Relaxed point defects in Sc4Ti3O12 (P-1)

Each is one defect in a periodic cell, named by the atoms that it adds and removes. Nearby atoms may have rearranged, and its site needn't be the most stable one. Unless it was free, the lattice is the bulk crystal's, which may come from another functional.

One interstitial Na atom (NaO72Sc24Ti18, charge -1), loosely relaxed in r2SCAN:
115
Lattice="-6.7782 5.9592 0.0041 2.0635 2.3212 -11.6603 -10.8442 -5.9591 0.0344" pbc="T T T"
O -9.425 -2.693 -11.198
O -7.394 -1.21 -11.193
O -10.329 3.255 -11.172
O -4.462 3.262 -11.246
O -2.426 4.742 -11.222
O -8.308 4.753 -11.211
Sc -12.222 4.019 -11.013
Sc -6.347 4.041 -11.032
Sc -0.469 4.027 -11.032
Ti -4.464 1.218 -10.65
Ti -10.359 1.205 -10.602
O -0.501 1.591 -10.55
Ti -5.366 7.174 -10.636
O -12.27 1.58 -10.524
O -6.386 1.585 -10.541
O -10.105 -0.49 -9.768
O -4.251 -0.478 -9.788
O -5.119 5.471 -9.806
Sc -8.327 -1.773 -9.488
Sc -9.252 4.206 -9.496
Sc -3.361 4.174 -9.515
O -3.182 2.019 -9.37
O -14.967 2.017 -9.302
O -9.102 2.021 -9.237
O -6.171 -2.281 -9.05
O -7.058 3.689 -9.072
O -1.188 3.678 -9.057
Ti -7.214 1.801 -8.675
Ti -1.366 1.782 -8.672
Ti -13.122 1.768 -8.639
O -8.448 5.804 -8.315
O -13.454 -0.178 -8.216
O -7.545 -0.157 -8.248
O -5.455 1.394 -8.18
O 0.386 1.35 -8.157
O -11.372 1.335 -8.141
Sc -5.356 -0.639 -8.012
Sc -6.142 5.251 -7.975
Sc -11.135 -0.719 -7.932
O -9.355 -1.918 -7.664
O -4.387 4.04 -7.684
O -10.239 4.055 -7.689
Sc -9.849 2.132 -7.045
Sc -9.095 -3.774 -6.882
O -2.017 2.019 -6.856
O -13.774 2.091 -6.856
O -7.79 2.118 -6.872
Sc -4.132 2.182 -6.848
Ti -2.265 -0.561 -6.503
Ti -8.233 -0.761 -6.43
Ti -14.123 -0.713 -6.442
O -9.907 0.17 -6.314
O -4.049 0.19 -6.29
O -7.145 4.691 -6.276
O -4.935 6.128 -6.297
O -12.158 -1.316 -6.239
O -6.334 -1.298 -6.246
Na -11.168 4.138 -5.811
O -9.228 3.612 -5.38
O -3.404 3.631 -5.385
O -10.628 -3.814 -5.327
O -8.417 -2.376 -5.348
O -11.515 2.127 -5.333
O -5.653 2.146 -5.311
Ti -1.439 3.028 -5.183
Ti -7.33 3.075 -5.195
Ti -13.294 2.875 -5.12
Sc -11.43 0.134 -4.775
O -7.769 0.199 -4.753
O -1.79 0.223 -4.769
O -13.546 0.295 -4.768
Sc -6.469 6.088 -4.742
Sc -5.709 0.183 -4.586
O -6.206 4.233 -3.96
O -11.176 -1.725 -3.94
O -5.324 -1.739 -3.935
Sc -4.426 3.033 -3.692
Sc -9.421 -2.936 -3.649
Sc -10.204 2.952 -3.612
O -15.949 0.964 -3.468
O -4.191 0.979 -3.481
O -10.105 0.92 -3.447
O -8.017 2.473 -3.376
O -2.109 2.494 -3.409
O -7.115 -3.489 -3.309
Ti -14.197 0.533 -2.952
Ti -8.348 0.513 -2.951
Ti -2.44 0.548 -2.984
O -14.373 -1.363 -2.566
O -8.504 -1.374 -2.553
O -9.391 4.596 -2.575
O -6.462 0.295 -2.384
O -12.379 0.295 -2.257
O -0.595 0.297 -2.322
Sc -12.201 -1.86 -2.109
Sc -6.309 -1.891 -2.128
Sc -7.234 4.088 -2.136
O -5.457 2.805 -1.856
O -10.442 -3.156 -1.818
O -11.31 2.792 -1.837
O -15.061 0.723 -1.074
O -9.178 0.729 -1.082
O -3.292 0.733 -1.1
Ti -10.196 -4.859 -0.988
Ti -11.099 1.097 -0.975
Ti -5.203 1.108 -1.023
Sc -15.091 -1.714 -0.592
Sc -9.215 -1.724 -0.592
Sc -3.338 -1.704 -0.611
O -5.232 -0.942 -0.451
O -13.135 -2.429 -0.402
O -7.255 -2.438 -0.413
O -11.1 -0.948 -0.378
O -8.167 3.525 -0.431
O -6.136 5.007 -0.425

One interstitial Na atom (NaO72Sc24Ti18, atomic moments summing to 0.9 μB), loosely relaxed in r2SCAN:
115
Lattice="-6.7782 5.9592 0.0041 2.0635 2.3212 -11.6603 -10.8442 -5.9591 0.0344" pbc="T T T"
O -4.461 3.26 -11.253
O -9.421 -2.695 -11.197
O -7.393 -1.212 -11.195
O -10.327 3.25 -11.168
O -8.309 4.75 -11.211
O -2.426 4.739 -11.225
Sc -12.221 4.02 -11.018
Sc -6.345 4.041 -11.034
Sc -0.468 4.024 -11.034
Ti -4.462 1.213 -10.654
Ti -10.359 1.2 -10.6
O -0.492 1.592 -10.55
Ti -5.365 7.17 -10.638
O -12.262 1.574 -10.525
O -6.379 1.581 -10.541
O -10.105 -0.488 -9.769
O -4.255 -0.473 -9.791
O -5.122 5.472 -9.805
Sc -8.323 -1.776 -9.492
Sc -9.252 4.202 -9.495
Sc -3.361 4.172 -9.519
O -3.18 2.014 -9.382
O -14.964 2.01 -9.3
O -9.099 2.015 -9.233
O -6.168 -2.288 -9.051
O -7.054 3.682 -9.071
O -1.19 3.672 -9.057
Ti -7.209 1.806 -8.667
Ti -1.365 1.784 -8.666
Ti -13.119 1.778 -8.626
O -8.45 5.801 -8.326
O -13.451 -0.184 -8.215
O -7.545 -0.16 -8.248
O -5.461 1.402 -8.172
O -11.376 1.334 -8.137
O 0.38 1.348 -8.145
Sc -5.351 -0.638 -8.01
Sc -6.144 5.249 -7.975
Sc -11.136 -0.721 -7.935
O -9.348 -1.919 -7.666
O -4.377 4.04 -7.681
O -10.241 4.054 -7.693
Sc -9.853 2.137 -7.039
Sc -9.095 -3.773 -6.883
O -2.021 2.015 -6.855
O -13.774 2.084 -6.862
O -7.79 2.119 -6.872
Sc -4.137 2.181 -6.835
Ti -2.273 -0.553 -6.515
Ti -8.232 -0.768 -6.436
Ti -14.127 -0.712 -6.45
O -6.343 -1.299 -6.251
O -9.9 0.166 -6.32
O -4.062 0.19 -6.292
O -7.145 4.694 -6.272
O -4.928 6.126 -6.297
O -12.162 -1.32 -6.241
Na -11.171 4.137 -5.811
O -8.417 -2.379 -5.352
O -9.22 3.612 -5.374
O -3.399 3.634 -5.383
O -10.635 -3.811 -5.326
O -11.502 2.125 -5.33
O -5.661 2.15 -5.304
Ti -1.436 3.027 -5.174
Ti -7.33 3.083 -5.189
Ti -13.289 2.869 -5.108
Sc -11.425 0.134 -4.788
O -7.769 0.196 -4.753
O -1.788 0.23 -4.761
O -13.541 0.299 -4.768
Sc -6.468 6.087 -4.741
Sc -5.706 0.178 -4.588
O -6.213 4.233 -3.958
O -11.186 -1.725 -3.943
O -5.323 -1.739 -3.932
Sc -4.425 3.036 -3.689
Sc -9.419 -2.934 -3.649
Sc -10.21 2.953 -3.615
O -10.099 0.914 -3.454
O -15.942 0.967 -3.478
O -4.187 0.98 -3.485
O -8.016 2.475 -3.377
O -2.111 2.498 -3.409
O -7.112 -3.486 -3.299
Ti -14.197 0.531 -2.958
Ti -8.352 0.509 -2.959
Ti -2.442 0.537 -2.998
O -14.372 -1.358 -2.567
O -8.507 -1.367 -2.554
O -9.394 4.603 -2.573
O -6.463 0.301 -2.39
O -0.599 0.305 -2.324
O -12.381 0.301 -2.244
Sc -12.201 -1.858 -2.105
Sc -6.309 -1.887 -2.129
Sc -7.238 4.09 -2.133
O -5.457 2.803 -1.855
O -10.44 -3.157 -1.819
O -11.307 2.788 -1.834
O -15.069 0.724 -1.074
O -9.183 0.733 -1.083
O -3.299 0.74 -1.1
Ti -10.196 -4.855 -0.987
Ti -11.099 1.102 -0.97
Ti -5.203 1.113 -1.024
Sc -15.094 -1.711 -0.59
Sc -9.217 -1.725 -0.591
Sc -3.34 -1.705 -0.606
O -5.235 -0.935 -0.456
O -13.135 -2.426 -0.399
O -7.254 -2.434 -0.414
O -11.102 -0.946 -0.371
O -8.168 3.527 -0.43
O -6.14 5.01 -0.428

One interstitial Na atom (NaO144Sc48Ti36, charge +1), relaxed in r2SCAN:
229
Lattice="7.6822 -11.9183 0.0047 7.9376 2.3211 -11.6731 2.0026 9.5972 11.63" pbc="T T T"
O 14.945 -8.698 -11.209
O 10.178 -1.174 -11.222
O 11.931 -4.359 -10.587
O 14.267 -6.451 -9.824
Sc 9.247 -1.766 -9.524
Sc 8.377 3.952 -9.502
O 8.515 1.914 -9.321
O 11.421 -2.28 -9.082
Ti 11.185 -4.161 -8.668
Ti 10.384 1.743 -8.639
O 13.058 -4.601 -8.405
O 10.956 -6.134 -8.25
O 10.025 -0.197 -8.238
O 6.222 1.336 -8.124
Sc 13.244 -6.688 -8.008
Sc 12.328 -0.722 -7.973
O 8.229 -1.922 -7.688
O 7.341 4.009 -7.713
Sc 14.411 -3.76 -7.009
Sc 8.523 -3.775 -6.92
O 10.653 -3.845 -6.904
O 9.736 2.096 -6.884
Sc 7.624 2.161 -6.894
Ti 10.265 -6.681 -6.496
Ti 9.342 -0.741 -6.473
Ti 8.447 5.229 -6.515
O 14.466 -5.779 -6.397
O 12.246 -7.254 -6.29
O 11.329 -1.295 -6.267
O 7.695 0.143 -6.297
O 10.152 -8.292 -5.419
O 6.99 -3.805 -5.368
O 12.875 -3.793 -5.444
O 9.245 -2.368 -5.41
O 15.116 -2.321 -5.431
O 6.09 2.144 -5.369
O 11.956 2.158 -5.381
O 8.327 3.611 -5.428
Ti 12.134 -8.873 -5.206
Ti 11.233 -2.912 -5.208
Ti 10.31 3.042 -5.21
Sc 12.964 -5.822 -4.803
O 10.86 -5.7 -4.849
Sc 12.027 0.134 -4.752
O 4.048 0.202 -4.794
O 9.916 0.192 -4.796
O 8.996 6.154 -4.827
Sc 6.153 0.12 -4.74
O 13.252 -7.672 -4.012
O 6.46 -1.734 -3.973
O 12.333 -1.731 -3.996
O 11.413 4.241 -4.003
Sc 9.128 -8.883 -3.73
Sc 8.224 -2.936 -3.694
Sc 14.113 -2.908 -3.735
Sc 7.338 3.029 -3.72
O 8.492 -4.988 -3.587
O 14.352 -4.96 -3.599
O 7.568 0.972 -3.556
O 13.438 0.987 -3.557
O 11.471 -9.421 -3.447
O 10.558 -3.449 -3.432
O 16.415 -3.438 -3.436
O 9.628 2.499 -3.449
Ti 10.234 -5.381 -3.093
Ti 8.387 6.494 -3.061
Ti 3.432 0.536 -3.035
Ti 9.292 0.524 -3.035
O 10.077 -7.289 -2.716
O 9.119 -1.358 -2.598
O 3.257 -1.343 -2.6
O 15.002 -1.334 -2.617
O 8.216 4.616 -2.624
O 12.076 -5.645 -2.384
O 5.29 0.305 -2.366
O 11.156 0.304 -2.381
O 10.245 6.285 -2.412
O 6.185 -5.655 -2.3
Sc 11.294 -1.863 -2.158
Sc 17.168 -1.836 -2.164
Sc 4.552 4.092 -2.191
Sc 10.363 4.098 -2.19
Sc 5.432 -1.876 -2.145
O 8.151 -9.072 -1.856
O 7.211 -3.19 -1.851
O 13.084 -3.15 -1.89
O 6.302 2.804 -1.888
O 12.15 2.801 -1.901
O 9.335 -5.272 -1.159
O 7.505 6.697 -1.159
O 2.546 0.727 -1.123
O 8.414 0.739 -1.131
O 14.296 0.757 -1.137
Ti 11.466 7.09 -1.058
Ti 8.342 -10.79 -1
Ti 7.409 -4.909 -0.961
Ti 13.295 -4.84 -1.048
Ti 6.517 1.11 -1.033
Ti 12.387 1.111 -1.045
Sc 9.375 -7.532 -0.827
Sc 13.305 4.24 -0.705
Sc 2.521 -1.68 -0.626
Sc 8.394 -1.748 -0.634
Sc 14.263 -1.72 -0.65
Sc 7.485 4.246 -0.649
O 10.347 -2.469 -0.466
O 4.47 -2.43 -0.455
O 12.372 -0.949 -0.459
O 3.548 3.533 -0.508
O 9.435 3.515 -0.479
O 5.596 5.006 -0.463
O 11.434 5.021 -0.491
O 8.546 9.471 -0.481
O 7.448 -6.891 -0.375
O 6.51 -0.955 -0.436
O 12.004 -5.015 0.398
O 8.133 -3.607 0.438
O 14.022 -3.533 0.421
O 5.211 0.939 0.409
O 11.087 0.937 0.401
O 7.234 2.431 0.425
O 13.106 2.431 0.397
O 10.18 6.897 0.393
O 9.034 -9.553 0.456
O 6.048 -5.09 0.515
Sc 10.113 -4.281 0.601
Sc 4.183 -4.206 0.61
Sc 3.316 1.714 0.598
Sc 9.189 1.697 0.591
Sc 15.072 1.732 0.578
Sc 8.279 7.637 0.591
Ti 5.208 -1.107 1.006
Ti 11.077 -1.126 0.994
Ti 4.302 4.846 0.976
Ti 10.151 4.83 0.957
Ti 9.243 10.754 0.951
O 10.099 -6.674 1.089
O 9.175 -0.771 1.095
O 15.036 -0.783 1.085
O 3.309 -0.749 1.117
O 8.263 5.218 1.078
Ti 5.834 -7 1.177
Na 8.255 -7.845 1.424
O 11.31 -2.809 1.842
O 4.483 3.148 1.829
O 10.393 3.157 1.824
O 9.465 9.078 1.824
O 5.422 -2.802 1.851
Sc 13.082 -4.105 2.124
Sc 6.291 1.862 2.125
Sc 12.177 1.856 2.099
Sc 7.187 -4.071 2.168
O 6.435 -0.304 2.343
O 12.314 -0.313 2.324
O 5.525 5.638 2.319
O 11.377 5.648 2.328
O 7.386 -6.191 2.473
O 14.355 1.339 2.534
O 9.43 -4.567 2.62
O 2.579 1.314 2.593
O 8.471 1.343 2.566
O 7.554 7.291 2.57
Ti 14.179 -0.55 2.981
Ti 8.295 -0.531 3.01
Ti 7.384 5.413 2.997
Ti 9.272 -6.34 3.191
O 7.955 -2.497 3.417
O 7.04 3.448 3.398
O 1.201 3.46 3.425
O 6.155 9.409 3.393
O 4.167 -0.991 3.545
O 10.031 -0.959 3.523
O 9.11 4.969 3.517
O 3.271 4.99 3.568
Sc 10.302 -2.993 3.703
Sc 3.478 2.913 3.683
Sc 9.366 2.915 3.665
Sc 8.453 8.872 3.667
O 11.155 1.731 3.927
O 6.147 -4.212 3.981
O 5.256 1.722 3.958
O 4.375 7.68 3.963
O 13.561 -0.206 4.747
Sc 5.572 -0.128 4.74
Sc 11.455 -0.116 4.707
O 7.676 -0.208 4.775
O 6.771 5.739 4.767
Sc 4.684 5.834 4.764
O 8.585 -6.153 4.869
Ti 7.283 -3.019 5.195
Ti 6.373 2.916 5.167
Ti 5.483 8.871 5.159
O 11.525 -2.14 5.336
O 10.615 3.796 5.316
O 9.275 -3.582 5.399
O 5.634 -2.147 5.374
O 2.484 2.34 5.39
O 8.363 2.342 5.378
O 4.729 3.797 5.356
O 7.457 8.294 5.375
O 6.269 1.293 6.243
O 5.371 7.25 6.245
O 9.9 -0.141 6.273
O 3.112 5.815 6.31
Ti 9.167 -5.183 6.521
Ti 8.243 0.732 6.473
Ti 7.351 6.675 6.451
Sc 9.971 -2.162 6.893
O 7.864 -2.08 6.868
Sc 3.173 3.773 6.903
O 6.964 3.849 6.855
Sc 9.072 3.761 6.867
O 10.27 -4.009 7.689
O 9.344 1.923 7.679
Sc 5.254 0.718 7.942
Sc 4.368 6.677 7.95
O 11.385 -1.328 8.09
O 4.606 4.616 8.081
O 6.676 6.135 8.219
O 7.572 0.2 8.25
Ti 7.234 -1.768 8.637
Ti 6.322 4.177 8.611
O 6.145 2.296 9.039
O 9.089 -1.976 9.305
Sc 8.332 1.798 9.54
O 3.323 6.455 9.768
O 5.422 4.404 10.51
O 2.625 8.657 11.196
O 7.34 1.319 11.265

One interstitial Na atom (NaO72Sc24Ti18, charge +1), loosely relaxed in HSE06:
115
Lattice="-6.7782 5.9592 0.0041 2.0635 2.3212 -11.6603 -10.8442 -5.9591 0.0344" pbc="T T T"
O -4.422 3.262 -11.259
O -9.452 -2.745 -11.152
O -7.445 -1.251 -11.177
O -8.317 4.637 -11.193
O -2.433 4.767 -11.223
O -10.415 3.199 -11.108
Sc -0.472 4.092 -11.063
Sc -5.494 -1.864 -11.047
Sc -6.333 3.953 -11.027
Ti -4.439 1.232 -10.677
Ti -5.414 7.086 -10.679
O -6.316 1.636 -10.556
Ti -10.612 1.29 -10.461
O -0.5 1.448 -10.527
O -12.433 1.588 -10.53
Na -8.181 0.462 -10.195
O -10.125 -0.477 -9.781
O -4.291 -0.458 -9.809
O -5.144 5.446 -9.798
Sc -8.343 -1.999 -9.467
Sc -9.272 4.219 -9.454
Sc -3.345 4.173 -9.524
O -14.98 1.917 -9.253
O -3.234 2.013 -9.321
O -9.07 2.11 -9.149
O -1.172 3.64 -9.109
O -6.208 -2.306 -9.041
O -7.016 3.715 -9.003
Ti -13.168 1.763 -8.6
Ti -1.37 1.77 -8.621
Ti -7.179 1.956 -8.427
O -11.322 1.346 -8.349
O -13.403 -0.193 -8.181
O -7.565 -0.162 -8.178
O -8.517 5.782 -8.197
O 0.345 1.349 -8.079
Sc -11.138 -0.746 -7.962
O -5.512 1.374 -8.036
Sc -5.302 -0.705 -7.949
Sc -6.131 5.278 -7.926
O -9.348 -1.943 -7.671
O -10.318 4.075 -7.651
O -4.357 4.061 -7.669
Sc -9.974 2.209 -6.961
O -13.726 2.095 -6.854
O -1.984 2.134 -6.875
Sc -4.069 2.211 -6.875
Sc -9.081 -3.779 -6.84
O -7.862 2.167 -6.77
Ti -8.25 -0.729 -6.473
Ti -14.11 -0.729 -6.429
O -9.902 0.178 -6.362
Ti -9.178 5.256 -6.423
O -4.027 0.19 -6.272
O -4.902 6.127 -6.293
O -12.131 -1.295 -6.227
O -6.271 -1.293 -6.237
O -7.171 4.709 -6.223
O -8.353 -2.351 -5.396
O -11.518 2.156 -5.394
O -9.272 3.641 -5.39
O -3.376 3.62 -5.391
O -10.623 -3.785 -5.305
O -5.648 2.199 -5.311
Ti -6.358 -2.904 -5.175
Ti -1.412 3.069 -5.158
Ti -7.266 3.111 -5.12
Sc -11.408 0.13 -4.769
O -7.666 0.227 -4.815
O -1.811 0.223 -4.758
Sc -5.556 0.146 -4.73
O -13.517 0.191 -4.743
Sc -6.484 6.113 -4.723
O -5.25 -1.725 -3.979
O -11.169 -1.704 -3.93
O -6.189 4.271 -3.936
Sc -9.381 -2.912 -3.695
Sc -10.264 3.038 -3.682
Sc -4.388 3.054 -3.682
O -15.868 1.003 -3.556
O -9.996 0.985 -3.605
O -4.149 0.999 -3.529
O -7.01 -3.463 -3.43
O -7.967 2.528 -3.408
O -2.092 2.531 -3.4
Ti -8.282 0.563 -3.083
Ti -14.174 0.544 -3.019
Ti -2.436 0.551 -2.998
O -8.435 -1.329 -2.688
O -14.362 -1.321 -2.559
O -9.385 4.629 -2.546
O -6.434 0.31 -2.368
O -0.574 0.359 -2.349
Sc -6.259 -1.88 -2.159
O -12.328 0.313 -2.247
Sc -12.19 -1.828 -2.07
Sc -7.242 4.124 -2.127
O -5.436 2.81 -1.865
O -10.365 -3.109 -1.83
O -11.277 2.762 -1.834
O -9.202 0.676 -1.148
O -15.116 0.767 -1.099
O -3.301 0.816 -1.119
Ti -10.194 -4.819 -0.964
Ti -5.195 1.129 -1.04
Ti -11.114 1.038 -0.921
Sc -9.141 -1.552 -0.805
Sc -15.143 -1.704 -0.622
Sc -10.123 4.146 -0.595
O -7.282 -2.402 -0.48
O -5.203 -0.96 -0.451
O -6.186 5.014 -0.457
O -8.157 3.458 -0.439
O -13.168 -2.297 -0.336
O -11.067 -0.918 -0.336

One interstitial Na atom (NaO72Sc24Ti18, atomic moments summing to 0.9 μB), relaxed in HSE06:
115
Lattice="-6.7782 5.9592 0.0041 2.0635 2.3212 -11.6603 -10.8442 -5.9591 0.0344" pbc="T T T"
O -4.43 3.249 -11.254
O -9.445 -2.774 -11.178
O -7.455 -1.257 -11.173
O -10.388 3.303 -11.163
O -8.288 4.667 -11.19
O -2.437 4.73 -11.224
Sc -0.455 4.089 -11.061
Sc -5.498 -1.87 -11.041
Sc -6.326 3.97 -11.034
Ti -4.454 1.228 -10.67
Ti -5.395 7.091 -10.69
Ti -10.587 1.321 -10.463
O -0.484 1.448 -10.518
O -12.515 1.556 -10.518
O -6.336 1.628 -10.549
Na -8.217 0.457 -10.199
O -10.123 -0.577 -9.766
O -4.31 -0.451 -9.794
O -5.134 5.449 -9.8
Sc -8.388 -1.997 -9.467
Sc -9.286 4.231 -9.473
Sc -3.348 4.162 -9.516
O -3.24 2.005 -9.317
O -15.018 1.927 -9.233
O -9.046 2.145 -9.14
O -1.196 3.628 -9.094
O -6.214 -2.304 -9.04
O -6.994 3.726 -9.005
Ti -13.146 1.761 -8.635
Ti -1.37 1.771 -8.614
Ti -7.179 1.977 -8.428
O -11.348 1.349 -8.27
O -13.419 -0.201 -8.184
O -7.573 -0.157 -8.177
O -8.522 5.78 -8.202
Sc -11.127 -0.744 -7.976
O 0.331 1.346 -8.049
O -5.514 1.373 -8.034
Sc -5.314 -0.703 -7.945
Sc -6.124 5.282 -7.925
O -10.323 4.081 -7.651
O -4.364 4.056 -7.665
O -9.349 -1.946 -7.643
Sc -9.976 2.212 -6.962
O -1.994 2.127 -6.867
Sc -4.076 2.209 -6.87
Sc -9.061 -3.782 -6.843
O -13.73 2.098 -6.848
O -7.855 2.17 -6.765
Ti -8.249 -0.729 -6.472
Ti -14.103 -0.721 -6.434
Ti -9.179 5.256 -6.433
O -9.893 0.181 -6.348
O -4.029 0.187 -6.267
O -4.9 6.122 -6.288
O -12.127 -1.296 -6.229
O -6.27 -1.294 -6.231
O -7.168 4.711 -6.226
O -8.354 -2.349 -5.386
O -11.511 2.159 -5.385
O -9.27 3.643 -5.391
O -3.379 3.627 -5.39
O -10.626 -3.784 -5.305
O -5.646 2.197 -5.306
Ti -6.365 -2.916 -5.187
Ti -1.412 3.073 -5.16
Ti -7.264 3.113 -5.122
Sc -11.408 0.133 -4.771
O -7.666 0.227 -4.806
O -1.812 0.217 -4.761
Sc -5.562 0.143 -4.721
O -13.515 0.198 -4.748
Sc -6.487 6.117 -4.723
O -5.245 -1.722 -3.977
O -11.166 -1.702 -3.933
O -6.179 4.273 -3.941
Sc -9.384 -2.912 -3.698
Sc -10.266 3.04 -3.686
Sc -4.38 3.052 -3.679
O -15.869 1.008 -3.562
O -9.996 0.986 -3.597
O -4.143 0.997 -3.538
O -7.01 -3.457 -3.43
O -7.958 2.531 -3.41
O -2.095 2.53 -3.409
Ti -8.281 0.57 -3.069
Ti -14.174 0.547 -3.019
Ti -2.433 0.55 -3.002
O -8.438 -1.324 -2.69
O -14.37 -1.308 -2.568
O -9.371 4.625 -2.558
O -6.428 0.301 -2.372
O -0.567 0.36 -2.368
O -12.336 0.325 -2.266
Sc -6.253 -1.886 -2.156
Sc -12.193 -1.828 -2.058
Sc -7.226 4.127 -2.132
O -5.429 2.794 -1.869
O -10.356 -3.107 -1.835
O -11.269 2.779 -1.841
O -9.174 0.692 -1.144
O -15.107 0.784 -1.104
O -3.308 0.764 -1.115
Ti -10.186 -4.814 -0.97
Ti -5.191 1.117 -1.03
Ti -11.129 1.054 -0.928
Sc -9.142 -1.539 -0.809
Sc -15.122 -1.727 -0.605
Sc -10.118 4.171 -0.599
O -7.289 -2.396 -0.477
O -8.152 3.469 -0.451
O -6.174 5.01 -0.476
O -13.186 -2.397 -0.414
O -5.21 -0.966 -0.439
O -11.058 -0.897 -0.38
